Relaxed structures from a DFT study of these cases:
- an O vacancy with added 2 F near the interface of amorphous Al2O3 on amorphous InGaZnO4
- an O vacancy near the interface of amorphous Al2O3 on amorphous InGaZnO4

They can include metastable forms and reference structures, such as a clean host or a free molecule. Learned potentials proposed many of the starting structures, and made any amorphous part.

A periodic cell (Al52F2Ga20In20O157Zn20, charge +2), relaxed in r2SCAN:
271
Lattice="11 0 0 0 11 0 0 0 25.6374" pbc="T T T"
O 7.559 9.475 0.224
O 0.268 9.902 0.212
Ga 8.279 3.74 0.279
In 2.563 3.954 0.493
Zn 6.91 0.24 0.674
Zn 3.532 0.543 0.681
O 5.694 7.178 0.664
Ga 5.676 5.291 1.082
O 8.958 5.307 1.09
In 3.565 7.514 1.075
O 1.379 7.712 1.123
In 9.4 9.086 1.055
O 5.823 3.224 1.168
In 10.941 6.135 1.161
O 3.824 5.388 1.323
O 3.067 2.203 1.647
O 9.08 2.703 1.616
Zn 10.998 2.881 1.625
O 3.333 9.809 1.593
O 0.376 0.955 1.724
Zn 1.451 9.639 1.823
O 0.915 4.473 2.18
O 5.816 0.29 2.356
O 9.639 7.528 2.534
O 8.79 10.595 2.477
Ga 5.789 2.122 2.573
O 6.389 5.55 2.872
Zn 8.437 5.806 2.951
Ga 10.367 0.294 3.099
O 4.296 7.701 3.094
Ga 2.847 2.027 3.445
Zn 8.854 2.868 3.523
O 0.401 9.721 3.496
In 4.266 9.884 3.486
O 1.056 6.717 3.721
O 7.149 2.1 3.832
O 4.598 2.693 3.902
Zn 4.989 4.698 3.984
Ga 1.336 4.875 3.974
Ga 10.729 7.975 3.972
In 7.375 10.919 4.138
O 2.906 0.366 4.179
O 9.35 4.551 4.254
Zn 2.875 7.126 4.279
In 6.031 7.33 4.299
O 1.63 3.014 4.355
O 10.096 1.465 4.498
O 6.015 9.396 4.476
O 3.208 5.196 4.573
O 7.924 6.899 5.012
Zn 1.591 10.188 5.044
O 2.957 8.838 5.138
Ga 5.744 2.424 5.502
O 8.755 10.066 5.504
Zn 0.135 2.934 5.648
O 6.182 4.247 5.563
O 10.646 8.125 5.777
O 0.854 4.906 5.918
O 6.638 0.911 5.967
In 8.3 5 5.969
O 5.06 6.834 6.142
In 2.809 4.06 6.386
In 9.753 0.542 6.518
O 4.174 2.345 6.597
In 8.658 8.239 6.596
Zn 0.307 6.55 6.738
O 0.808 10.752 6.736
In 3.881 8.313 6.943
Zn 2.771 0.935 7.079
O 1.526 2.508 7.148
O 9.742 2.635 7.051
O 4.159 10.422 7.314
Zn 5.664 5.397 7.366
O 9.413 6.311 7.395
O 1.743 7.706 7.628
In 6.393 10.833 7.688
O 7.456 4.448 7.816
O 7.041 8.813 7.814
Ga 0.801 9.313 7.914
O 4.011 4.523 8.049
O 8.46 0.426 8.217
Ga 4.438 2.718 8.546
In 8.107 2.57 8.558
O 6.098 1.887 8.663
In 0.256 3.029 8.736
O 10.125 9.08 8.684
Zn 8.546 5.561 9.032
O 3.331 1.202 9.149
O 4.199 8.348 9.062
Ga 3.89 10.262 9.212
O 5.951 6.126 9.259
O 1.972 9.795 9.343
O 10.948 1.157 9.606
Zn 2.288 7.679 9.598
O 9.5 3.869 9.656
In 6.315 8.169 9.676
O 5.708 10.401 9.822
O 1.647 3.844 10.03
Zn 1.642 0.514 10.142
In 9.363 10.981 10.112
Ga 10.007 7.953 10.191
Ga 4.716 5.284 10.317
O 8.35 7.083 10.267
O 4.558 3.423 10.378
O 0.539 7.006 10.419
Zn 6.15 1.289 10.577
O 8.092 1.611 10.63
O 3.209 6.407 10.747
Ga 2.908 2.953 11.138
O 9.805 9.388 11.41
In 1.291 5.372 11.505
O 2.146 1.411 11.737
In 9.316 3.022 11.688
O 3.341 9.303 11.826
O 5.428 5.931 12.005
Zn 7.562 6.287 11.993
Ga 4.237 7.509 11.982
O 5.908 8.483 11.964
O 5.134 1.167 12.18
O 7.97 4.466 12.349
O 2.835 4.24 12.447
Zn 4.981 10.279 12.354
O 10.833 4.238 12.463
O 10.092 1.25 12.715
Ga 0.917 1.268 13.078
Ga 9.835 8.845 13.204
O 8.305 7.709 13.257
Ga 2.241 9.043 13.325
Zn 4.268 4.972 13.411
O 3.284 7.349 13.536
O 0.541 8.057 13.52
Ga 5.786 1.935 13.674
Ga 6.721 8.46 13.799
O 7.632 2.158 13.852
O 5.659 3.75 13.914
Al 7.449 3.998 13.949
O 1.4 10.682 13.858
O 6.263 10.217 14.043
Al 0.094 4.204 14.238
O 0.908 2.588 14.316
O 1.405 5.408 14.363
F 9.938 5.798 14.389
In 9.198 0.979 14.718
O 9.513 9.884 14.663
F 9.335 3.588 14.806
Al 0.687 6.953 14.945
O 7.395 5.469 14.996
O 3.154 9.32 15.04
O 5.721 7.61 15.192
O 4.122 5.734 15.301
Al 3.731 7.61 15.349
O 5.215 1.407 15.38
Al 1.925 10.465 15.595
Al 6.156 10.928 15.666
O 2.974 3.417 15.811
Al 5.804 5.704 15.837
Al 8.829 6.411 15.805
Al 2.479 5.129 15.887
O 2.091 7.032 16.038
Al 1.329 2.513 16.085
O 10.392 7.342 16.073
O 7.797 0.274 16.236
O 0.369 4.136 16.21
O 8.151 8.133 16.209
O 2.221 1.016 16.274
Al 9.813 9.015 16.29
O 10.41 1.802 16.354
Al 4.512 2.764 16.383
O 0.489 9.768 16.383
O 5.696 4.076 16.712
Al 9.716 3.458 16.79
O 5.555 9.739 16.778
Al 6.521 8.176 16.907
O 8.881 5.096 17.086
O 8.004 2.79 17.251
O 4.077 7.707 17.29
O 6.556 6.347 17.388
Al 7.226 4.356 17.569
O 2.449 5.192 17.718
O 2.758 10.191 17.711
Al 7.863 1.131 17.78
O 4.25 1.96 17.921
Al 4.23 9.344 17.855
Al 2.621 1.06 18.133
O 1.45 2.535 18.054
Al 2.667 6.904 18.098
Al 1.022 9.618 18.057
O 10.084 9.107 18.407
Al 1.125 4.298 18.539
O 6.446 0.527 18.645
O 10.227 3.448 18.567
O 1.327 7.975 18.56
O 6.774 8.504 18.687
O 9.302 0.806 18.762
Al 10.866 1.774 18.794
O 0.846 0.187 18.874
O 0.068 5.71 18.863
Al 7.17 6.773 19.112
Al 9.397 5.017 19.222
Al 10.648 7.422 19.156
O 7.449 4.737 19.3
O 8.918 6.816 19.301
Al 5.092 1.532 19.458
O 4.558 9.363 19.632
Al 9.458 10.272 19.631
O 3.421 6.744 19.788
Al 6.378 9.961 19.787
O 3.313 0.912 19.887
O 1.861 4.213 20.253
O 5.918 6.387 20.327
O 5.959 2.813 20.443
O 0.427 1.882 20.528
O 7.984 10.18 20.516
Al 0.979 0.156 20.748
Al 4.8 7.757 20.675
Al 6.121 4.627 20.767
O 2.1 9.744 20.848
O 5.547 0.366 20.878
O 9.724 4.691 20.947
Al 2.93 5.479 20.906
O 0.067 7.465 20.92
Al 3.774 10.51 20.935
O 10.455 10.285 21.051
O 6.173 8.774 21.437
Al 1.318 3.022 21.458
O 4.325 4.589 21.595
Al 1.661 8.169 21.732
Al 6.559 1.664 21.813
Al 0.004 5.758 21.788
O 1.775 6.281 22.005
O 3.594 8.14 21.984
Al 7.559 9.607 22.137
O 8.231 2.328 22.236
O 7.152 4.853 22.287
Al 8.815 4.16 22.383
O 2.679 2.438 22.488
O 0.992 0.393 22.556
O 0.465 4.012 22.615
O 3.855 10.908 22.758
Al 4.113 3.394 22.904
Al 10.581 10.198 22.865
O 6.965 0.099 23.013
O 9.032 9.065 22.985
O 5.585 2.421 23.119
O 9.769 5.951 23.074
O 0.73 8.788 23.243
Al 2.458 0.838 23.308
O 4.996 6.391 23.647
Al 4.134 7.874 23.622
Al 6.566 5.745 23.711
Al 5.331 10.807 23.749
Al 9.258 7.458 23.769
Al 8.671 1.69 23.853
O 9.972 0.51 24.168
O 9.3 3.535 24.169
O 7.561 7.153 24.195
O 5.349 9.096 24.237
Al 0.09 3.933 24.307
O 4.033 3.482 24.677
O 2.814 8.033 24.75
O 2.138 0.54 24.971
Al 5.688 2.647 25.011
Al 1.031 8.372 24.998
O 6.687 4.595 25.094
O 5.182 0.806 25.225
O 7.493 1.954 25.181
O 0.98 5.146 25.203
O 10.243 7.653 25.237
Al 6.547 8.212 25.206
O 0.551 2.569 25.324
Al 0.421 0.736 25.483

A periodic cell (Al52F2Ga20In20O157Zn20, charge +2), relaxed in r2SCAN:
271
Lattice="11 0 0 0 11 0 0 0 25.6374" pbc="T T T"
O 7.574 9.48 0.239
O 0.276 9.91 0.237
Ga 8.295 3.744 0.292
In 2.574 3.959 0.511
Zn 6.94 0.245 0.699
Zn 3.551 0.544 0.701
O 5.711 7.182 0.685
Ga 5.692 5.293 1.097
O 8.974 5.312 1.1
In 3.578 7.513 1.099
In 9.413 9.09 1.064
O 5.842 3.229 1.187
In 10.956 6.141 1.178
O 1.391 7.718 1.151
O 3.84 5.387 1.348
O 9.103 2.707 1.623
Zn 0.018 2.885 1.649
O 3.353 9.811 1.613
O 0.401 0.962 1.743
O 3.083 2.208 1.656
Zn 1.472 9.65 1.835
O 0.933 4.479 2.19
O 5.835 0.298 2.377
O 9.646 7.537 2.545
O 8.792 10.617 2.46
Ga 5.807 2.131 2.59
O 6.404 5.548 2.887
Zn 8.453 5.817 2.957
Ga 10.37 0.298 3.097
O 4.315 7.691 3.105
Ga 2.856 2.037 3.451
Zn 8.872 2.875 3.527
O 0.403 9.727 3.493
In 4.291 9.884 3.499
O 1.06 6.72 3.73
O 7.166 2.123 3.844
O 4.605 2.711 3.905
Zn 4.98 4.714 3.982
Ga 1.339 4.877 3.985
Ga 10.739 7.983 3.979
In 7.384 10.928 4.133
O 2.942 0.38 4.186
O 9.38 4.562 4.242
Zn 2.881 7.127 4.275
In 6.06 7.328 4.296
O 1.632 3.015 4.357
O 10.111 1.475 4.486
O 6.042 9.387 4.474
O 3.207 5.2 4.594
O 7.953 6.899 5.013
Zn 1.616 10.201 5.008
O 2.973 8.846 5.115
Ga 5.725 2.432 5.504
O 8.785 10.073 5.468
O 6.178 4.255 5.566
Zn 0.145 2.939 5.654
O 10.67 8.137 5.784
O 6.579 0.893 5.93
O 0.852 4.907 5.918
In 8.342 5.001 5.961
O 5.07 6.821 6.126
In 2.798 4.08 6.417
In 9.781 0.553 6.49
O 4.15 2.367 6.596
In 8.681 8.261 6.598
Zn 0.308 6.543 6.737
O 0.843 10.771 6.695
In 3.898 8.304 6.921
O 9.718 2.657 7.007
Zn 2.751 0.931 7.06
O 1.511 2.529 7.162
Zn 5.692 5.383 7.327
O 4.155 10.398 7.3
O 9.424 6.304 7.392
O 1.774 7.691 7.564
In 6.361 10.821 7.653
O 7.449 4.449 7.786
O 7.024 8.807 7.772
Ga 0.807 9.29 7.822
O 8.435 0.413 8.129
O 4.037 4.536 8.073
In 8.093 2.551 8.502
Ga 4.414 2.694 8.547
O 10.102 9.057 8.539
O 6.083 1.88 8.623
In 0.241 3.058 8.761
Zn 8.553 5.521 9.021
O 3.325 1.16 9.092
O 4.193 8.326 9.051
O 5.929 6.119 9.21
Ga 3.874 10.232 9.21
O 1.942 9.758 9.292
O 10.94 1.118 9.458
Zn 2.256 7.665 9.54
O 9.451 3.832 9.625
In 6.318 8.162 9.637
O 5.702 10.386 9.797
O 1.738 3.88 9.938
Zn 1.624 0.512 10.045
Ga 9.978 7.924 10.049
In 9.358 10.955 9.996
Ga 4.633 5.26 10.189
O 0.483 6.944 10.239
O 8.312 7.086 10.182
O 4.537 3.394 10.369
Zn 6.129 1.268 10.531
O 8.073 1.544 10.533
O 3.168 6.399 10.696
Ga 2.882 2.96 11.155
O 9.778 9.363 11.246
In 1.242 5.373 11.433
O 2.177 1.357 11.641
In 9.208 2.864 11.707
O 3.399 9.35 11.762
O 5.398 5.886 11.911
Zn 7.532 6.314 11.928
Ga 4.23 7.5 11.905
O 5.918 8.441 11.927
O 0.027 3.707 12.146
O 5.212 1.191 12.189
O 8.048 4.545 12.299
Zn 5.032 10.296 12.339
O 2.838 4.212 12.496
O 10.139 1.025 12.656
Ga 0.948 1.189 12.984
Ga 9.817 8.921 13.045
O 8.316 7.753 13.152
Zn 4.377 4.888 13.349
Ga 2.324 9.117 13.288
O 0.743 5.713 13.44
O 0.561 8.309 13.407
O 7.847 2.175 13.467
O 3.318 7.38 13.466
Ga 5.972 2.014 13.604
Ga 6.718 8.424 13.759
O 5.878 3.823 13.929
Al 0.35 4.083 13.941
O 1.547 10.725 13.891
Al 7.717 4.08 14.005
O 6.291 10.188 14.029
O 1.059 2.49 14.213
F 9.625 4.242 14.316
Al 0.695 6.969 14.598
O 9.453 9.897 14.552
In 9.217 1.004 14.655
O 7.471 5.641 14.948
O 3.156 9.258 15.074
O 5.756 7.62 15.214
O 5.348 1.452 15.301
O 4.164 5.695 15.264
Al 3.693 7.532 15.291
F 8.038 3.22 15.591
O 10.224 7.171 15.553
Al 1.945 10.423 15.642
Al 6.176 10.919 15.64
O 2.032 6.813 15.698
O 3.109 3.369 15.812
O 0.828 4.36 15.767
Al 5.854 5.698 15.796
Al 1.371 2.575 15.993
Al 2.52 5.054 16.008
Al 8.665 6.425 16.034
Al 9.846 8.917 15.994
O 7.792 0.37 16.227
O 10.353 2.021 16.199
O 2.116 1.006 16.304
Al 4.615 2.725 16.38
O 8.223 8.192 16.377
O 0.453 9.639 16.362
O 5.713 4.102 16.74
O 5.55 9.737 16.776
Al 9.364 3.3 16.913
Al 6.533 8.202 16.942
O 8.828 5.028 17.186
O 3.988 7.667 17.277
O 6.627 6.364 17.375
Al 7.122 4.322 17.75
O 2.728 10.162 17.656
O 2.508 5.204 17.802
Al 4.204 9.319 17.841
Al 7.832 1.017 17.886
O 4.29 1.887 17.893
O 7.867 2.731 17.851
O 1.456 2.589 18.025
Al 2.6 1.052 18.114
Al 0.978 9.571 18.08
Al 2.752 6.867 18.291
O 10.248 3.442 18.529
O 1.38 7.92 18.534
Al 1.173 4.303 18.625
O 10.217 9.064 18.602
O 6.409 0.408 18.689
O 9.365 0.726 18.733
O 6.745 8.484 18.729
Al 10.894 1.775 18.807
O 0.895 0.202 18.861
O 0.088 5.697 18.862
Al 9.425 5.018 19.241
Al 7.19 6.782 19.188
Al 10.708 7.406 19.246
O 8.95 6.816 19.312
O 7.417 4.827 19.414
Al 5.091 1.499 19.473
O 4.531 9.34 19.644
Al 9.486 10.24 19.691
Al 6.361 9.927 19.84
O 3.316 0.899 19.881
O 3.441 6.73 19.924
O 1.883 4.226 20.329
O 5.919 6.419 20.401
O 0.456 1.897 20.525
O 5.946 2.813 20.455
O 7.989 10.163 20.537
Al 0.994 0.165 20.761
Al 6.117 4.644 20.832
Al 4.806 7.773 20.75
O 5.54 0.365 20.918
O 2.088 9.738 20.869
O 9.757 4.688 20.965
Al 2.944 5.474 21.044
O 0.121 7.435 20.986
Al 3.764 10.502 20.956
O 10.456 10.344 21.112
Al 1.327 3.006 21.507
O 6.173 8.803 21.479
O 4.356 4.586 21.666
Al 6.566 1.672 21.824
Al 0.04 5.75 21.846
Al 1.674 8.166 21.794
O 3.597 8.185 22.038
O 1.808 6.269 22.143
O 8.24 2.336 22.248
Al 7.581 9.618 22.17
O 7.167 4.854 22.33
Al 8.835 4.17 22.404
O 2.701 2.442 22.522
O 1.013 0.431 22.572
O 0.464 3.994 22.651
O 3.864 10.91 22.784
Al 4.136 3.378 22.948
Al 10.603 10.225 22.904
O 6.994 0.112 23.04
O 9.053 9.068 23.011
O 5.605 2.409 23.149
O 9.775 5.938 23.106
Al 2.478 0.841 23.34
O 0.752 8.82 23.283
Al 6.578 5.757 23.743
O 5.015 6.418 23.671
Al 4.147 7.898 23.666
Al 9.274 7.457 23.789
Al 5.349 10.821 23.765
Al 8.671 1.687 23.865
O 9.986 0.521 24.193
O 9.307 3.53 24.194
O 7.577 7.162 24.218
Al 0.093 3.933 24.342
O 5.365 9.114 24.267
O 4.056 3.481 24.711
O 2.827 8.047 24.788
O 2.15 0.536 24.999
Al 5.706 2.642 25.042
Al 1.044 8.383 25.028
O 6.701 4.604 25.119
O 7.506 1.955 25.204
O 0.991 5.15 25.223
Al 6.561 8.219 25.228
O 5.199 0.808 25.25
O 0.574 2.574 25.349
O 10.263 7.655 25.254
Al 0.436 0.743 25.508

A periodic cell (Al52F2Ga20In20O157Zn20, charge +2), relaxed in r2SCAN:
271
Lattice="11 0 0 0 11 0 0 0 25.6374" pbc="T T T"
O 7.574 9.479 0.239
O 0.276 9.909 0.236
Ga 8.295 3.744 0.291
In 2.574 3.959 0.511
Zn 6.94 0.245 0.698
Zn 3.551 0.544 0.701
O 5.71 7.181 0.684
Ga 5.692 5.292 1.097
O 8.974 5.312 1.1
In 3.578 7.512 1.098
O 1.391 7.718 1.15
In 9.413 9.089 1.064
O 5.842 3.229 1.186
In 10.956 6.14 1.178
O 3.84 5.386 1.348
O 9.102 2.707 1.623
Zn 0.018 2.885 1.648
O 3.353 9.811 1.612
O 0.402 0.961 1.742
O 3.083 2.208 1.655
Zn 1.472 9.649 1.834
O 0.933 4.479 2.19
O 5.837 0.298 2.376
O 9.647 7.536 2.545
O 8.793 10.616 2.461
Ga 5.808 2.13 2.59
O 6.404 5.547 2.886
Zn 8.453 5.817 2.956
Ga 10.371 0.297 3.097
O 4.316 7.691 3.104
Ga 2.858 2.037 3.451
Zn 8.873 2.875 3.527
O 0.405 9.726 3.493
In 4.293 9.884 3.498
O 1.062 6.72 3.729
O 7.167 2.122 3.843
O 4.606 2.711 3.905
Zn 4.981 4.713 3.982
Ga 1.341 4.877 3.985
Ga 10.74 7.983 3.978
In 7.385 10.927 4.133
O 2.943 0.38 4.185
O 9.381 4.562 4.242
Zn 2.883 7.127 4.275
In 6.062 7.327 4.295
O 1.634 3.015 4.357
O 10.113 1.475 4.486
O 6.044 9.386 4.474
O 3.208 5.2 4.593
O 7.954 6.899 5.013
Zn 1.618 10.201 5.008
O 2.975 8.846 5.114
Ga 5.726 2.431 5.504
O 8.787 10.073 5.468
O 6.18 4.254 5.566
Zn 0.147 2.939 5.653
O 10.672 8.136 5.783
O 6.58 0.893 5.93
O 0.853 4.907 5.917
In 8.343 5.001 5.961
O 5.072 6.821 6.125
In 2.799 4.08 6.416
In 9.783 0.553 6.49
O 4.152 2.367 6.596
In 8.683 8.261 6.598
Zn 0.309 6.543 6.737
O 0.845 10.771 6.695
In 3.899 8.303 6.921
O 9.72 2.657 7.007
Zn 2.752 0.931 7.06
O 1.512 2.53 7.161
Zn 5.693 5.383 7.327
O 4.157 10.398 7.3
O 9.425 6.304 7.392
O 1.775 7.691 7.563
In 6.362 10.82 7.653
O 7.45 4.449 7.785
O 7.026 8.807 7.772
Ga 0.809 9.289 7.822
O 8.437 0.413 8.129
O 4.038 4.536 8.073
In 8.094 2.551 8.501
Ga 4.415 2.694 8.547
O 10.104 9.056 8.538
O 6.084 1.88 8.623
In 0.242 3.059 8.76
Zn 8.554 5.521 9.02
O 3.326 1.16 9.092
O 4.194 8.326 9.051
O 5.93 6.119 9.21
Ga 3.875 10.231 9.21
O 1.943 9.758 9.292
O 10.941 1.117 9.457
Zn 2.257 7.665 9.54
O 9.452 3.832 9.625
In 6.319 8.162 9.637
O 5.703 10.385 9.797
O 1.738 3.88 9.938
Zn 1.625 0.511 10.045
Ga 9.979 7.924 10.048
In 9.359 10.956 9.996
Ga 4.634 5.26 10.188
O 0.484 6.945 10.239
O 8.313 7.085 10.182
O 4.537 3.394 10.369
Zn 6.13 1.268 10.531
O 8.074 1.544 10.532
O 3.169 6.398 10.695
Ga 2.882 2.961 11.155
O 9.777 9.363 11.245
In 1.242 5.373 11.433
O 2.177 1.357 11.641
In 9.208 2.864 11.707
O 3.399 9.35 11.762
O 5.398 5.887 11.911
Zn 7.531 6.313 11.927
Ga 4.23 7.5 11.905
O 5.918 8.441 11.927
O 0.026 3.707 12.145
O 5.212 1.191 12.188
O 8.047 4.545 12.298
Zn 5.032 10.296 12.339
O 2.837 4.212 12.496
O 10.138 1.025 12.654
Ga 0.947 1.189 12.983
Ga 9.816 8.92 13.044
O 8.315 7.752 13.152
Zn 4.376 4.888 13.349
Ga 2.323 9.116 13.287
O 0.742 5.713 13.44
O 0.56 8.309 13.407
O 7.846 2.175 13.466
O 3.317 7.38 13.465
Ga 5.971 2.014 13.604
Ga 6.717 8.424 13.759
O 5.877 3.823 13.928
Al 0.348 4.083 13.94
O 1.546 10.724 13.89
Al 7.716 4.081 14.005
O 6.29 10.187 14.029
O 1.057 2.49 14.212
F 9.623 4.243 14.316
Al 0.693 6.969 14.598
O 9.452 9.897 14.552
In 9.216 1.003 14.654
O 7.469 5.641 14.948
O 3.154 9.258 15.073
O 5.754 7.62 15.214
O 5.347 1.452 15.301
O 4.162 5.694 15.263
Al 3.692 7.532 15.29
F 8.037 3.22 15.591
O 10.222 7.17 15.553
Al 1.944 10.422 15.641
Al 6.175 10.918 15.64
O 2.03 6.813 15.698
O 3.107 3.368 15.811
O 0.826 4.359 15.767
Al 5.853 5.697 15.795
Al 1.369 2.575 15.993
Al 2.518 5.054 16.007
Al 8.663 6.425 16.034
Al 9.845 8.917 15.994
O 7.791 0.37 16.227
O 10.351 2.021 16.199
O 2.114 1.006 16.304
Al 4.613 2.724 16.379
O 8.221 8.191 16.377
O 0.452 9.639 16.361
O 5.711 4.101 16.74
O 5.548 9.737 16.775
Al 9.363 3.3 16.912
Al 6.532 8.201 16.942
O 8.826 5.027 17.185
O 3.987 7.667 17.277
O 6.626 6.364 17.375
Al 7.121 4.321 17.749
O 2.727 10.161 17.655
O 2.507 5.204 17.801
Al 4.202 9.319 17.84
Al 7.83 1.016 17.885
O 4.288 1.886 17.892
O 7.865 2.731 17.85
O 1.454 2.588 18.025
Al 2.598 1.051 18.113
Al 0.977 9.571 18.079
Al 2.751 6.867 18.29
O 10.247 3.442 18.529
O 1.378 7.919 18.534
Al 1.172 4.302 18.624
O 10.216 9.064 18.601
O 6.407 0.408 18.689
O 9.364 0.725 18.733
O 6.743 8.483 18.728
Al 10.893 1.774 18.806
O 0.894 0.202 18.861
O 0.087 5.696 18.861
Al 9.424 5.018 19.24
Al 7.189 6.781 19.187
Al 10.707 7.406 19.245
O 8.948 6.815 19.311
O 7.416 4.826 19.413
Al 5.09 1.498 19.472
O 4.53 9.339 19.643
Al 9.484 10.24 19.691
Al 6.36 9.927 19.839
O 3.314 0.898 19.88
O 3.44 6.729 19.923
O 1.882 4.226 20.329
O 5.918 6.418 20.4
O 0.455 1.896 20.524
O 5.945 2.813 20.454
O 7.988 10.162 20.536
Al 4.805 7.773 20.749
Al 0.993 0.164 20.76
Al 6.116 4.644 20.832
O 5.538 0.364 20.918
O 2.087 9.737 20.868
O 9.756 4.687 20.964
Al 2.943 5.473 21.043
O 0.12 7.434 20.985
Al 3.763 10.501 20.956
O 10.455 10.344 21.111
Al 1.327 3.006 21.506
O 6.171 8.803 21.478
O 4.355 4.585 21.665
Al 6.565 1.671 21.823
Al 0.038 5.75 21.845
Al 1.673 8.165 21.794
O 3.596 8.185 22.037
O 1.806 6.268 22.142
O 8.239 2.335 22.248
Al 7.58 9.618 22.169
O 7.166 4.854 22.329
Al 8.835 4.17 22.403
O 2.7 2.441 22.521
O 1.012 0.43 22.571
O 0.463 3.993 22.651
O 3.863 10.91 22.783
Al 4.135 3.377 22.947
Al 10.602 10.224 22.903
O 6.993 0.112 23.039
O 9.052 9.067 23.011
O 5.604 2.408 23.148
O 9.774 5.938 23.105
Al 2.477 0.841 23.339
O 0.751 8.82 23.282
Al 6.578 5.756 23.742
O 5.014 6.418 23.67
Al 4.146 7.897 23.665
Al 9.274 7.457 23.788
Al 5.348 10.821 23.764
Al 8.671 1.686 23.864
O 9.985 0.52 24.192
O 9.307 3.53 24.194
O 7.576 7.161 24.218
Al 0.092 3.932 24.341
O 5.365 9.113 24.266
O 4.056 3.48 24.71
O 2.827 8.047 24.787
O 2.15 0.535 24.998
Al 5.706 2.641 25.041
Al 1.043 8.383 25.028
O 6.7 4.604 25.119
O 5.198 0.808 25.249
O 7.505 1.954 25.203
O 0.991 5.149 25.222
Al 6.56 8.219 25.227
O 0.574 2.573 25.349
O 10.262 7.654 25.253
Al 0.436 0.743 25.507
